Relaxed structures from a DFT study of interstitial H in amorphous In-Ga-Zn oxide (In:Ga:Zn = 3:1:2)

They can include metastable forms and reference structures, such as a clean host or a free molecule. Learned potentials proposed many of the starting structures, and made any amorphous part.

A periodic cell (Ga12HIn36O96Zn24, charge +1), relaxed in r2SCAN:
169
Lattice="12.9662 0 0 0 12.9662 0 0 0 12.9662" pbc="T T T"
Zn 4.538 6.97 0.087
O 6.896 8.608 0.128
Zn 3.552 12.378 0.249
O 8.692 3.111 0.344
In 10.537 2.197 0.45
Ga 8.75 12.043 0.423
Zn 7.232 1.914 0.746
In 12.14 5.363 0.657
O 1 4.396 0.843
O 5.967 5.826 0.965
O 5.005 11.214 1.045
O 12.433 12.143 1.002
O 2.023 0.211 1.098
In 10.923 9.326 1.14
Zn 8.652 4.804 1.174
O 7.558 0.061 1.517
Zn 4.899 4.286 1.512
In 0.774 10.609 1.525
O 9.708 11.168 1.712
O 11.829 7.28 1.753
O 4.564 7.964 1.834
O 1.631 8.562 1.776
In 3.575 9.713 1.766
O 10.594 4.686 1.916
In 6.862 7.657 1.947
O 6.16 2.89 1.995
O 9.147 8.429 1.968
O 10.302 1.368 2.464
Ga 1.74 4.215 2.536
O 3.41 5.011 2.626
O 8.195 5.951 2.621
In 5.931 12.035 2.733
O 12.017 10.171 2.84
In 11.316 12.322 2.779
In 10.108 6.816 2.93
Zn 0.534 7.372 2.864
O 4.35 0.546 3.009
O 6.906 9.915 2.975
O 2.335 10.966 2.994
In 2.226 0.462 3.173
Zn 10.254 3.254 3.175
Zn 8.664 0.651 3.297
O 0.529 5.44 3.314
O 1.582 2.568 3.378
In 4.013 6.755 3.625
In 8.934 10.064 3.553
In 5.476 2.09 3.781
O 12.964 0.098 3.914
O 6.122 7.064 3.889
In 7.12 5.052 4.146
O 6.932 0.524 4.157
O 8.581 3.322 4.211
O 9.702 12.049 4.267
Zn 12.96 2.05 4.403
O 10.063 8.501 4.529
Zn 2.043 9.639 4.497
O 5.429 3.959 4.606
O 10.732 5.833 4.646
O 3.822 8.726 4.608
Zn 11.882 9.32 4.638
O 11.556 3.347 4.691
Ga 12.393 5.013 4.713
O 0.647 8.245 4.653
O 5.271 11.225 4.682
In 6.008 9.146 4.752
O 2.432 0.306 5.337
O 3.485 6.203 5.602
O 7.816 10.349 5.636
In 6.844 12.212 5.837
In 9.567 3.923 5.898
O 8.038 5.578 5.943
In 3.658 11.69 5.904
O 11.769 10.703 5.976
In 0.248 12.359 5.951
O 1.7 10.806 6.051
O 0.337 5.588 6.184
In 10.115 7.056 6.223
O 0.231 1.67 6.311
In 4.115 4.353 6.286
Ga 0.623 7.396 6.36
O 4.277 2.239 6.512
In 10.044 11.802 6.451
O 6.144 8.059 6.578
O 8.444 0.132 6.821
In 4.012 7.92 6.798
O 11.9 7.978 6.846
In 2.219 1.771 6.907
Ga 6.988 6.465 7.217
O 5.252 12.554 7.187
O 10.422 5.166 7.278
O 3.983 10.081 7.314
Zn 7.927 9.447 7.378
O 2.212 3.829 7.496
O 5.531 5.177 7.526
O 8.719 7.696 7.533
O 1.933 8.065 7.482
O 11.662 12.853 7.497
O 9.902 2.55 7.582
Zn 11.818 1.854 7.701
Zn 0.445 4.716 7.909
In 11.659 9.635 8.048
Zn 2.052 10.141 7.995
O 9.672 10.393 8.079
Ga 8.691 1.292 8.203
In 5.285 1.456 8.188
O 1.715 0.637 8.614
O 7.16 2.229 8.674
O 0.35 10.636 8.695
Ga 10.398 4.198 8.826
O 12.162 3.523 8.885
O 4.363 7.58 8.889
O 6.914 10.104 8.937
In 5.036 11.017 8.902
O 7.096 6.486 9.102
O 0.504 6.217 9.173
Zn 2.596 3.529 9.361
Zn 9.008 7.047 9.369
In 12.913 12.522 9.376
In 2.369 7.124 9.488
O 4.198 2.465 9.594
In 5.197 5.521 9.578
O 8.827 0.245 9.735
O 3.04 11.21 9.685
O 5.606 12.844 9.838
O 10.48 5.869 9.912
O 11.53 8.534 9.864
O 11.628 1.174 10.016
O 3.175 5.262 10.126
In 6.183 8.33 10.07
O 9.206 3.54 10.153
Ga 12.084 6.817 10.208
In 9.006 10.361 10.2
Zn 2.6 0.184 10.299
Ga 7.495 2.965 10.384
O 10.942 11.405 10.413
O 8.294 8.445 10.502
H 4.934 0.023 10.626
Ga 10.345 0.143 10.793
O 1.974 8.667 10.815
O 1.574 3.171 10.941
O 6.23 4.17 10.919
Zn 7.239 12.948 10.885
In 12.558 2.816 10.96
O 4.994 9.906 11.037
Ga 3.107 10.075 11.149
O 5.47 6.823 11.327
Zn 11.741 9.83 11.298
O 0.937 12.7 11.265
Zn 9.715 4.887 11.517
In 4.773 2.398 11.591
O 3.996 0.425 11.652
O 6.836 1.712 11.687
O 7.771 11.377 11.906
O 12.701 6.586 11.956
O 11.275 3.991 12.183
In 2.326 4.678 12.177
Zn 6.783 5.644 12.164
O 9.995 9.51 12.252
Zn 8.656 8.113 12.44
O 9.761 0.393 12.508
O 8.658 6.085 12.541
Zn 6.149 10.287 12.634
O 2.703 6.613 12.72
In 1.18 7.982 12.68
O 12.469 1.797 12.845
O 3.925 3.607 12.941
O 12.742 9.535 12.899
O 2.648 10.494 12.917
Ga 0.523 0.305 12.961

A periodic cell (Ga12HIn36O96Zn24, charge +1), relaxed in HSE06:
169
Lattice="12.9662 0 0 0 12.9662 0 0 0 12.9662" pbc="T T T"
Ga 0.551 0.313 0.006
Zn 4.523 6.968 0.085
O 6.897 8.601 0.156
Zn 3.56 12.377 0.26
O 8.727 3.081 0.387
Ga 8.767 12.021 0.414
In 10.548 2.154 0.453
Zn 7.251 1.897 0.735
In 12.127 5.359 0.659
O 0.998 4.433 0.859
O 5.947 5.827 0.957
O 12.482 12.147 1.025
O 2.053 0.258 1.105
O 5.004 11.198 1.057
Zn 8.684 4.8 1.171
In 10.917 9.29 1.173
O 7.565 0.035 1.506
Zn 4.88 4.282 1.496
In 0.762 10.574 1.527
O 1.619 8.544 1.749
In 3.561 9.705 1.739
O 9.72 11.169 1.718
O 11.804 7.266 1.776
O 4.545 7.966 1.845
O 6.135 2.869 1.949
O 10.603 4.694 1.933
In 6.851 7.632 1.948
O 9.135 8.427 2.031
O 10.32 1.349 2.467
Ga 1.738 4.234 2.549
O 3.412 5.019 2.639
O 8.185 5.939 2.621
In 5.925 12.015 2.739
O 12.016 10.161 2.838
In 11.337 12.302 2.779
Zn 0.519 7.38 2.87
O 4.368 0.544 3.017
In 10.091 6.806 2.954
O 6.903 9.941 2.995
O 2.33 10.936 2.967
In 2.246 0.495 3.17
Zn 10.254 3.239 3.183
Zn 8.682 0.568 3.262
O 0.542 5.451 3.346
O 1.58 2.578 3.369
In 4.024 6.755 3.634
In 8.928 10.05 3.564
In 5.523 2.078 3.739
O -0.001 0.096 3.919
O 6.123 7.068 3.88
O 6.945 0.503 4.143
O 8.588 3.355 4.218
In 7.12 5.056 4.155
O 9.719 12.015 4.269
Zn 12.962 2.051 4.398
Zn 2.054 9.647 4.502
O 5.458 3.92 4.607
O 10.068 8.511 4.557
O 3.825 8.711 4.63
O 11.564 3.359 4.694
Ga 12.389 5.024 4.725
O 10.728 5.848 4.667
O 0.645 8.259 4.662
In 5.994 9.156 4.747
Zn 11.878 9.337 4.654
O 5.257 11.232 4.69
O 2.454 0.327 5.326
O 3.53 6.189 5.607
O 7.782 10.345 5.627
In 6.846 12.211 5.828
In 9.555 3.951 5.899
O 8.011 5.568 5.95
In 3.667 11.716 5.914
In 0.254 12.37 5.942
O 11.786 10.728 5.985
O 1.717 10.84 6.048
O 0.311 5.613 6.202
In 10.143 7.078 6.24
O 0.241 1.658 6.304
In 4.146 4.345 6.288
Ga 0.617 7.415 6.367
In 10.066 11.815 6.452
O 4.264 2.254 6.556
O 6.135 8.058 6.563
O 8.451 0.117 6.813
In 4.012 7.926 6.795
In 2.216 1.78 6.906
O 11.906 8.013 6.867
Ga 6.977 6.471 7.213
O 5.268 12.564 7.184
O 10.398 5.177 7.281
O 3.988 10.099 7.313
Zn 7.923 9.439 7.352
O 2.203 3.824 7.502
O 5.534 5.174 7.541
O 8.72 7.691 7.519
O 1.939 8.07 7.479
O 11.671 12.865 7.497
O 9.885 2.558 7.559
Zn 11.805 1.866 7.672
Zn 0.45 4.724 7.923
Zn 2.049 10.152 7.989
O 9.674 10.396 8.048
In 11.658 9.66 8.073
Ga 8.68 1.298 8.179
In 5.274 1.451 8.198
O 1.743 0.632 8.602
O 7.145 2.222 8.655
O 0.344 10.667 8.695
Ga 10.392 4.206 8.821
O 12.141 3.515 8.883
O 4.359 7.59 8.879
O 6.916 10.11 8.927
In 5.039 11.018 8.894
O 7.084 6.517 9.093
O 0.511 6.226 9.189
Zn 2.615 3.536 9.368
Zn 9.004 7.062 9.362
In 12.96 12.557 9.363
In 2.374 7.125 9.485
O 4.168 2.404 9.617
In 5.196 5.548 9.576
O 8.824 0.275 9.723
O 3.057 11.205 9.688
O 5.613 12.831 9.837
O 10.477 5.875 9.911
O 11.535 8.531 9.861
O 11.645 1.143 10.034
O 9.184 3.555 10.129
O 3.188 5.273 10.112
In 6.179 8.333 10.059
In 8.947 10.379 10.146
Ga 12.082 6.818 10.212
Zn 2.63 0.182 10.307
Ga 7.477 2.977 10.352
O 10.85 11.361 10.422
O 8.287 8.468 10.495
H 4.953 0.012 10.623
Ga 10.339 0.12 10.775
O 1.992 8.659 10.813
Zn 7.248 0 10.887
O 1.531 3.231 10.927
O 6.216 4.175 10.888
In 12.543 2.805 10.964
O 5.005 9.896 11.029
Ga 3.12 10.067 11.145
O 5.472 6.84 11.32
Zn 11.673 9.803 11.326
O 0.954 12.734 11.263
Zn 9.724 4.873 11.507
In 4.774 2.39 11.595
O 4.03 0.418 11.666
O 6.835 1.735 11.67
O 7.775 11.377 11.897
O 12.675 6.593 11.969
O 11.274 3.976 12.19
In 2.312 4.683 12.179
Zn 6.763 5.641 12.158
O 9.99 9.451 12.317
Zn 8.636 8.094 12.43
O 9.768 0.374 12.495
O 8.643 6.056 12.53
Zn 6.154 10.278 12.639
O 2.69 6.615 12.688
In 1.167 7.981 12.661
O 12.473 1.788 12.844
O 3.915 3.614 12.91
O 12.732 9.524 12.906
O 2.658 10.495 12.904

A periodic cell (Ga12In36O96Zn24), relaxed in r2SCAN:
168
Lattice="12.9662 0 0 0 12.9662 0 0 0 12.9662" pbc="T T T"
Zn 4.55 6.99 0.102
O 6.893 8.629 0.153
Zn 3.517 12.359 0.287
O 8.707 3.134 0.378
Ga 8.737 12.055 0.412
In 10.542 2.201 0.458
Zn 7.226 1.943 0.736
In 12.153 5.388 0.669
O 1.013 4.416 0.856
O 5.99 5.855 0.983
O 12.312 12.127 0.966
O 4.986 11.207 1.069
Zn 8.666 4.834 1.19
In 10.94 9.366 1.17
O 1.885 12.957 1.18
O 7.543 0.081 1.512
Zn 4.918 4.303 1.489
In 0.79 10.691 1.526
O 9.666 11.194 1.741
O 11.844 7.301 1.772
O 1.615 8.598 1.802
In 3.565 9.703 1.806
O 10.611 4.718 1.942
O 4.563 7.96 1.871
O 6.175 2.915 2.012
In 6.87 7.68 1.974
O 9.167 8.448 1.994
O 10.295 1.393 2.479
Ga 1.749 4.225 2.547
O 3.429 4.996 2.644
O 8.207 5.971 2.647
In 5.914 12.062 2.724
In 11.295 12.342 2.792
In 10.123 6.835 2.947
Zn 0.542 7.392 2.883
O 12.029 10.208 2.861
O 4.323 0.582 2.99
O 6.904 9.882 2.974
O 2.344 10.953 3.051
In 2.207 0.459 3.206
Zn 10.26 3.277 3.189
Zn 8.646 0.666 3.279
O 0.552 5.455 3.341
O 1.573 2.568 3.37
In 8.923 10.075 3.566
In 4.022 6.741 3.652
In 5.457 2.115 3.782
O 12.945 0.114 3.935
O 6.124 7.061 3.916
O 6.915 0.545 4.142
O 8.592 3.344 4.231
In 7.128 5.064 4.166
O 9.686 12.074 4.281
Zn -0.001 2.064 4.43
Zn 2.035 9.632 4.527
O 5.44 3.969 4.638
O 10.065 8.523 4.555
O 3.819 8.719 4.639
O 5.259 11.226 4.636
O 11.566 3.367 4.709
Ga 12.403 5.034 4.733
O 10.746 5.858 4.667
O 0.631 8.251 4.682
Zn 11.88 9.346 4.651
In 5.998 9.156 4.756
O 2.413 0.314 5.357
O 3.494 6.209 5.632
O 7.793 10.365 5.623
In 6.834 12.236 5.824
In 9.569 3.932 5.926
In 3.659 11.687 5.889
O 8.047 5.594 5.966
O 11.766 10.731 5.984
In 0.255 12.366 5.971
O 1.705 10.811 6.075
O 0.334 5.61 6.211
In 10.12 7.072 6.246
O 0.245 1.688 6.34
In 4.125 4.363 6.326
Ga 0.613 7.418 6.397
O 4.272 2.262 6.541
In 10.045 11.839 6.453
O 6.162 8.079 6.592
O 8.436 0.161 6.815
In 4.024 7.944 6.82
In 2.233 1.776 6.947
O 11.895 8.004 6.884
O 5.215 12.604 7.08
Ga 6.992 6.479 7.242
O 10.428 5.178 7.3
O 4.012 10.108 7.335
Zn 7.902 9.454 7.36
O 2.204 3.843 7.522
O 5.539 5.207 7.549
O 1.939 8.09 7.497
O 11.669 12.875 7.513
O 9.907 2.555 7.598
O 8.728 7.718 7.554
Zn 11.815 1.873 7.714
Zn 0.446 4.727 7.934
Zn 2.071 10.165 8.027
O 9.653 10.42 8.049
In 11.641 9.671 8.076
Ga 8.668 1.306 8.217
In 5.301 1.469 8.223
O 1.76 0.66 8.673
O 7.188 2.322 8.652
O 0.344 10.675 8.678
O 12.162 3.534 8.906
Ga 10.4 4.214 8.853
O 4.371 7.587 8.898
O 6.914 10.133 8.93
In 5.046 11.128 8.915
O 7.101 6.515 9.123
O 0.495 6.247 9.174
Zn 2.606 3.557 9.388
Zn 9.009 7.091 9.402
In 12.936 12.553 9.397
In 2.372 7.141 9.489
O 4.313 2.684 9.578
In 5.21 5.491 9.616
O 8.78 0.253 9.749
O 3.022 11.185 9.691
O 5.604 12.947 9.683
O 10.479 5.897 9.932
O 11.531 8.562 9.888
O 11.626 1.179 10.05
In 6.166 8.35 10.056
In 8.915 10.446 10.143
O 9.24 3.541 10.189
O 3.17 5.306 10.151
Ga 12.087 6.847 10.225
Zn 2.672 0.134 10.344
Ga 7.509 2.981 10.39
O 10.882 11.412 10.399
O 8.289 8.502 10.515
Ga 10.306 0.157 10.788
O 1.979 8.668 10.823
Zn 7.062 12.943 10.854
In 12.561 2.831 10.982
O 1.564 3.222 10.953
O 6.316 4.23 10.952
O 5.007 9.924 11.042
Ga 3.127 10.064 11.158
O 5.472 6.85 11.341
Zn 11.688 9.867 11.327
O 0.925 12.659 11.282
Zn 9.72 4.908 11.538
In 4.764 2.333 11.576
O 6.845 1.734 11.699
O 3.812 0.537 11.813
O 7.731 11.419 11.9
O 12.708 6.616 11.972
O 11.283 4.008 12.208
In 2.354 4.709 12.192
Zn 6.811 5.693 12.181
O 9.983 9.558 12.31
O 9.767 0.405 12.52
Zn 8.657 8.164 12.452
O 8.69 6.128 12.568
Zn 6.139 10.302 12.644
In 1.185 8.024 12.7
O 2.703 6.642 12.776
O 12.49 1.817 12.875
O 3.981 3.652 12.898
O 12.748 9.574 12.909
O 2.661 10.45 12.929
Ga 0.456 0.269 12.953

A periodic cell (Ga12HIn36O96Zn24, charge -1), relaxed in r2SCAN:
169
Lattice="12.9662 0 0 0 12.9662 0 0 0 12.9662" pbc="T T T"
Zn 4.555 6.954 0.032
Ga 0.663 0.448 0.07
O 6.737 8.526 0.142
Ga 8.914 11.732 0.259
In 10.546 1.949 0.405
In 12.128 5.4 0.607
O 8.802 2.963 0.69
Zn 7.308 1.762 0.8
O 1.005 4.471 0.844
Zn 3.947 0.022 0.912
O 5.935 5.747 0.914
Zn 8.727 4.806 1.107
O 12.583 12.277 1.11
O 2.105 0.422 1.211
In 10.929 9.354 1.203
O 4.907 11.15 1.151
Zn 4.849 4.252 1.514
In 0.77 10.592 1.481
O 7.658 12.876 1.522
O 11.821 7.328 1.734
O 9.143 8.334 1.717
In 3.514 9.656 1.749
O 4.494 7.885 1.828
O 1.569 8.508 1.787
O 9.768 11.157 1.844
O 6.063 2.775 1.863
O 10.606 4.804 1.925
In 6.804 7.541 1.932
O 10.385 1.295 2.482
Ga 1.687 4.19 2.553
O 3.375 4.966 2.627
O 8.157 5.93 2.59
In 6.046 11.902 2.736
O 4.368 0.463 2.849
In 10.088 6.798 2.863
Zn 0.485 7.348 2.876
O 12.083 10.213 2.878
In 11.418 12.336 2.911
Zn 10.176 3.234 3.026
O 6.948 9.826 2.959
O 2.295 10.956 2.95
Zn 8.7 0.522 3.191
In 2.088 0.475 3.283
O 0.532 5.443 3.334
O 1.468 2.582 3.431
In 3.964 6.71 3.626
In 8.933 10.122 3.599
In 5.513 2.011 3.684
O 6.076 7.009 3.878
O 6.947 0.477 4.131
O 8.553 3.369 4.146
In 7.102 5.022 4.138
O 0.004 0.127 4.194
O 9.7 12.073 4.312
O 10.062 8.537 4.415
Zn 2.015 9.586 4.402
Zn 12.873 2.067 4.624
O 11.454 3.394 4.566
O 5.43 3.853 4.575
O 10.782 5.932 4.617
O 3.8 8.68 4.602
Ga 12.388 5 4.717
O 0.598 8.223 4.675
In 5.976 9.113 4.718
Zn 11.901 9.367 4.671
O 5.254 11.183 4.658
O 2.576 0.424 5.295
O 3.553 6.141 5.61
O 7.779 10.367 5.586
In 9.627 4.012 5.791
O 8.071 5.652 5.868
O 1.757 10.765 5.912
In 3.636 11.694 5.906
In 6.805 12.227 5.854
O 11.724 10.684 6.044
O 0.329 5.593 6.182
In 10.159 7.138 6.194
In 4.208 4.314 6.326
In 0.287 12.232 6.306
Ga 0.574 7.389 6.4
In 10.027 11.888 6.447
O 0.248 2.502 6.483
O 6.149 8.07 6.543
O 4.306 2.242 6.702
In 2.196 1.877 6.833
In 4.026 7.877 6.799
O 8.354 0.115 6.936
O 11.899 8.038 6.949
O 5.177 12.523 7.117
O 11.531 0.151 7.175
O 10.451 5.284 7.2
Ga 7.062 6.509 7.189
Zn 7.92 9.468 7.309
O 1.961 7.996 7.448
O 3.924 10.06 7.4
O 9.873 2.721 7.459
O 5.657 5.19 7.48
O 8.737 7.742 7.503
O 2.373 3.909 7.614
Zn 11.827 1.944 7.804
Zn 0.49 4.604 7.843
Zn 2.002 9.981 7.839
O 1.463 0.261 7.927
O 9.611 10.44 8.039
Ga 8.639 1.502 8.072
In 11.598 9.741 8.153
In 5.285 1.342 8.324
O 0.399 10.774 8.402
O 7.069 2.375 8.573
Ga 10.352 4.362 8.758
O 12.078 3.669 8.943
O 4.389 7.49 8.871
O 6.803 9.963 8.87
In 4.998 11.074 8.927
O 7.147 6.569 9.081
O 0.572 6.204 9.157
Zn 2.671 3.443 9.444
Zn 9.034 7.186 9.386
In 5.336 5.457 9.532
In 2.446 7.028 9.545
In 0.333 12.507 9.588
O 5.872 12.785 9.65
O 9.093 1.28 9.844
O 11.884 1.166 9.918
O 3.914 1.959 9.858
O 10.548 6.059 9.862
O 3.082 11.453 9.875
O 9.043 3.989 10.026
O 11.586 8.645 9.958
O 3.338 5.152 10.137
In 6.141 8.284 10.08
In 8.562 10.493 10.113
H 8.86 12.164 10.065
Ga 12.182 6.913 10.168
O 11.433 11.588 10.242
Ga 7.743 2.729 10.342
Ga 10.399 0.147 10.565
O 8.307 8.518 10.619
O 1.918 8.743 10.613
Zn 3.18 0.248 10.766
O 6.316 4.038 10.841
In 12.483 2.903 10.931
O 1.483 3.303 10.931
O 4.931 9.832 11.03
Ga 3.065 10.1 11.136
O 5.525 6.728 11.299
Zn 11.52 10.025 11.333
O 1.335 0.002 11.377
Zn 9.779 5.088 11.44
Zn 6.412 12.84 11.455
In 4.98 2.529 11.662
O 6.99 1.726 11.776
O 12.746 6.646 11.942
Zn 6.82 5.54 12.129
O 7.435 11.356 12.098
O 4.573 0.474 12.166
O 11.193 4.018 12.184
In 2.315 4.735 12.166
O 9.895 0.171 12.395
O 9.796 10.038 12.391
O 2.727 6.729 12.465
O 8.641 6.121 12.557
In 1.201 8.128 12.597
Zn 8.594 8.289 12.581
Zn 5.967 10.213 12.726
O 12.5 1.847 12.818
O 3.869 3.618 12.93
O 12.612 9.58 12.884
O 2.479 10.162 12.898

A periodic cell (Ga12HIn36O96Zn24, charge -1), relaxed in HSE06:
169
Lattice="12.9662 0 0 0 12.9662 0 0 0 12.9662" pbc="T T T"
Zn 4.539 6.946 0.031
Ga 0.678 0.447 0.076
O 6.767 8.525 0.175
Ga 8.914 11.713 0.255
In 10.559 1.893 0.432
In 12.125 5.404 0.608
O 8.851 2.943 0.738
Zn 7.328 1.769 0.796
Zn 3.952 0.02 0.923
O 0.999 4.489 0.857
O 5.925 5.75 0.901
Zn 8.765 4.808 1.1
O 12.62 12.274 1.129
O 2.115 0.458 1.224
In 10.932 9.342 1.218
O 4.905 11.142 1.161
Zn 4.839 4.251 1.502
In 0.766 10.568 1.486
O 7.647 12.876 1.529
O 11.797 7.323 1.741
In 3.506 9.649 1.728
O 6.065 2.78 1.847
O 4.486 7.89 1.834
O 9.147 8.377 1.829
O 1.555 8.499 1.765
O 9.773 11.174 1.84
O 10.619 4.814 1.936
In 6.798 7.513 1.929
O 10.407 1.27 2.498
Ga 1.684 4.215 2.564
O 3.379 4.971 2.64
O 8.157 5.921 2.585
In 6.036 11.896 2.743
O 4.387 0.477 2.854
In 10.08 6.796 2.883
Zn 0.469 7.362 2.876
O 12.079 10.208 2.876
O 2.298 10.923 2.929
In 11.437 12.318 2.916
Zn 10.167 3.226 3.03
O 6.934 9.853 2.974
Zn 8.719 0.443 3.177
In 2.096 0.523 3.285
O 1.457 2.601 3.422
O 0.535 5.459 3.355
In 3.982 6.705 3.634
In 8.932 10.076 3.566
In 5.563 2.005 3.661
O 6.082 7.005 3.862
O 6.956 0.46 4.135
In 7.105 5.018 4.138
O 0.014 0.128 4.192
O 8.556 3.385 4.152
O 9.719 12.017 4.308
Zn 2.027 9.595 4.412
O 10.067 8.546 4.462
Zn 12.865 2.075 4.612
O 11.446 3.408 4.571
O 5.455 3.821 4.585
O 10.771 5.944 4.628
O 3.804 8.661 4.616
Ga 12.375 5.01 4.718
O 0.596 8.238 4.678
In 5.964 9.124 4.711
Zn 11.893 9.379 4.684
O 5.238 11.188 4.662
O 2.597 0.452 5.284
O 3.589 6.123 5.611
O 7.748 10.36 5.573
In 9.612 4.015 5.796
In 6.807 12.217 5.85
O 8.038 5.619 5.877
O 1.766 10.805 5.904
In 3.642 11.724 5.903
O 11.747 10.694 6.064
O 0.305 5.605 6.189
In 10.177 7.144 6.21
In 4.224 4.302 6.335
In 0.28 12.252 6.301
Ga 0.569 7.397 6.393
In 10.036 11.878 6.434
O 0.252 2.476 6.468
O 6.134 8.052 6.517
O 4.285 2.252 6.748
In 2.188 1.876 6.841
In 4.023 7.876 6.788
O 8.363 0.096 6.924
O 11.902 8.049 6.957
O 5.188 12.538 7.109
O 11.518 0.153 7.158
O 10.423 5.282 7.198
Ga 7.042 6.496 7.183
Zn 7.904 9.441 7.269
O 9.86 2.721 7.45
O 1.963 8 7.428
O 3.92 10.08 7.388
O 5.645 5.176 7.506
O 8.725 7.724 7.482
O 2.357 3.896 7.626
Zn 11.826 1.947 7.786
Zn 1.994 9.992 7.809
O 1.443 0.26 7.921
Zn 0.492 4.621 7.856
O 9.618 10.424 8.012
Ga 8.648 1.482 8.06
In 11.609 9.748 8.156
In 5.283 1.341 8.334
O 0.402 10.768 8.435
O 7.075 2.343 8.572
Ga 10.351 4.359 8.752
O 6.776 9.963 8.827
O 12.069 3.668 8.941
O 4.377 7.498 8.855
In 4.985 11.081 8.909
O 7.128 6.584 9.072
O 0.568 6.226 9.163
Zn 9.019 7.198 9.371
Zn 2.685 3.455 9.46
In 5.329 5.469 9.544
In 2.443 7.031 9.526
In 0.335 12.506 9.597
O 5.842 12.779 9.654
O 9.098 1.251 9.829
O 11.9 1.167 9.924
O 3.926 1.969 9.87
O 10.537 6.069 9.852
O 11.582 8.65 9.95
O 3.103 11.444 9.896
O 9.056 3.97 10.025
In 6.124 8.292 10.05
In 8.528 10.507 10.014
O 3.338 5.176 10.135
H 8.811 12.165 10.069
Ga 12.171 6.92 10.172
Ga 7.742 2.729 10.324
O 11.428 11.594 10.254
Ga 10.417 0.157 10.567
O 8.288 8.557 10.58
O 1.946 8.718 10.628
Zn 3.2 0.24 10.783
O 6.316 4.045 10.83
In 12.476 2.905 10.934
O 1.458 3.349 10.925
O 4.946 9.818 11.036
Ga 3.084 10.082 11.138
O 5.526 6.753 11.291
Zn 11.497 10.017 11.339
O 1.341 0.013 11.376
Zn 9.795 5.083 11.428
Zn 6.421 12.848 11.451
In 4.992 2.535 11.658
O 7 1.743 11.768
O 12.722 6.665 11.949
Zn 6.819 5.565 12.12
O 7.436 11.361 12.114
O 4.587 0.495 12.181
O 11.215 4.033 12.181
In 2.306 4.735 12.177
O 9.898 0.152 12.391
O 9.803 9.983 12.433
O 8.652 6.119 12.549
O 2.707 6.713 12.496
Zn 8.587 8.314 12.545
In 1.195 8.125 12.591
Zn 5.983 10.205 12.735
O 12.487 1.825 12.805
O 3.875 3.63 12.903
O 12.609 9.576 12.891
O 2.483 10.155 12.892
